Relaxed structures from a DFT study of interstitial H in amorphous In2O3

They can include metastable forms and reference structures, such as a clean host or a free molecule. Learned potentials proposed many of the starting structures, and made any amorphous part.

A periodic cell (72 In and 108 O atoms), relaxed in r2SCAN:
180
Lattice="13.4645 0 0 0 13.4645 0 0 0 13.4645" pbc="T T T"
O 0.549 4.44 0.063
In 7.821 5.113 0.242
In 13.228 6.481 0.214
In 7.115 0.088 0.302
In 0.833 0.781 0.329
O 8.494 1.693 0.267
O 2.73 2.156 0.255
In 10.523 1.066 0.383
In 4.803 3.078 0.448
O 11.275 5.66 0.392
O 7.06 9.736 0.389
In 3.873 0.018 0.633
O 12.325 13.399 0.599
In 3.575 6.117 0.675
In 10.313 7.629 0.748
O 5.564 12.083 0.682
In 6.338 7.84 0.827
In 8.912 10.695 0.763
O 1.977 12.538 0.911
O 11.472 2.837 1.145
O 12.351 8.057 1.171
O 5.791 5.792 1.276
O 9.843 12.64 1.339
O 8.391 6.944 1.356
O 12.982 10.972 1.684
In 1.513 3.598 1.81
O 3.478 4.287 1.832
O 2.071 9.239 1.81
O 10.119 9.456 1.864
O 8.782 4.36 2.093
In 10.936 4.565 2.1
O 0.868 1.724 2.246
O 5.985 3.03 2.247
O 7.188 0.519 2.372
In 11.723 12.472 2.439
O 3.919 0.859 2.541
In 8.107 2.466 2.516
In 5.906 10.919 2.464
In 1.647 11.211 2.498
O 5.666 8.824 2.631
O 3.405 6.715 2.83
In 12.485 9.253 2.836
O 7.978 11.035 2.798
O 0.345 4.999 2.929
In 5.141 4.928 3.092
O 3.815 10.959 3.07
O 9.89 1.358 3.19
In 3.684 8.817 3.161
In 8.773 12.953 3.277
In 8.5 6.26 3.396
O 10.588 6.08 3.457
In 5.596 1.258 3.686
In 1.554 6.642 3.686
O 12.683 0.159 3.824
In 2.216 1.173 3.812
In 9.324 9.769 3.936
O 10.435 11.754 4.033
O 0.006 7.834 4.095
O 1.938 12.621 4.114
O 0.224 10.623 4.196
O 5.891 12.405 4.195
O 6.727 5.737 4.261
O 8.232 8.075 4.384
O 11.174 9.063 4.445
O 1.968 3.081 4.521
O 7.301 2.326 4.576
In 11.271 1.301 4.824
In 3.882 12.109 4.844
O 4.848 3.976 4.927
In 0.174 4.113 4.87
O 2.654 8.768 4.991
In 11.555 7.172 5.139
O 4.172 0.786 5.242
In 0.108 12.464 5.345
O 8.443 13.076 5.395
O 1.66 5.591 5.527
O 5.61 9.95 5.62
In 6.839 4.172 5.691
O 12.553 2.637 5.793
O 12.204 5.302 5.773
In 6.734 8.185 5.758
In 0.706 9.327 5.778
In 6.867 11.617 5.896
In 3.127 4.067 5.995
O 8.851 4.946 6.071
O 8.605 10.454 6.062
O 10.006 2.292 6.172
In 10.158 12.009 6.169
O 1.276 0.487 6.393
In 8.202 1.403 6.376
O 11.809 13.313 6.452
In 10.717 4.154 6.585
O 4.983 7.353 6.552
O 13.038 7.833 6.748
In 3.903 9.206 6.732
O 3.463 11.457 6.792
O 10.245 7.383 6.856
O 0.458 11.148 7.093
In 4.78 1.079 7.202
O 6.523 2.341 7.153
In 1.311 6.614 7.339
In 13.33 1.586 7.501
O 3.676 2.776 7.468
O 6.741 5.113 7.646
O 2 8.606 7.577
O 10.884 10.741 7.588
O 6.164 12.71 7.583
In 8.586 6.341 7.686
O 7.656 8.218 7.686
O 3.029 5.46 7.86
In 1.968 12.653 7.912
O 8.889 0.439 8.115
O 0.868 3.41 8.062
In 9.179 9.632 8.114
In 5.004 6.153 8.25
In 11.7 7.287 8.323
O 11.013 5.072 8.506
In 12.373 11.695 8.627
O 4.614 9.599 8.704
O 3.787 0.117 8.784
In 4.649 11.62 8.825
In 6.74 3.362 8.962
O 0.071 6.435 9.046
O 0.244 13.416 8.955
O 12.017 2.196 9.149
In 2.848 3.687 9.12
In 1.378 9.531 9.328
In 12.959 4.282 9.351
In 7.416 13.082 9.408
In 10.112 1.361 9.55
O 10.397 8.446 9.502
O 8.587 11.197 9.537
O 2.412 11.32 9.558
O 8.764 3.147 9.737
O 5.035 4.321 9.655
O 8.51 6.229 9.817
O 12.898 9.978 9.804
O 11.239 12.914 10.029
O 6.418 1.614 10.129
O 5.13 6.895 10.146
In 9.896 4.841 10.487
O 3.095 2.341 10.642
O 1.461 4.677 10.558
O 2.411 8.268 10.628
In 4.562 8.769 10.636
O 5.763 12.304 10.553
In 12.822 0.772 10.792
In 4.58 0.89 10.849
O 8.731 0.476 10.959
In 1.153 6.681 10.992
O 6.599 9.295 11.017
O 11.887 4.656 11.07
In 8.05 7.838 11.104
In 9.671 11.977 11.148
In 11.522 8.943 11.212
In 5.466 5.332 11.476
In 2.244 11.701 11.632
In 8.006 2.443 11.756
O 12.841 7.429 11.768
O 11.073 1.708 11.874
O 0.435 12.849 11.947
O 3.962 10.294 12.03
In 2.055 3.378 12.128
O 3.395 13.258 12.085
O 0.287 2.132 12.156
O 9.174 4.184 12.345
O 9.764 8.23 12.277
O 11.039 10.783 12.271
In 6.098 10.898 12.288
O 6.954 6.605 12.419
O 1.038 10.199 12.453
O 6.484 3.769 12.596
O 3.827 4.649 12.605
In 12.12 3.496 12.729
O 8.083 11.937 12.69
O 5.47 1.211 13.062
In 12.882 11.405 13.08
O 1.779 6.927 13.185
In 2.539 8.97 13.215
O 4.372 7.877 13.341
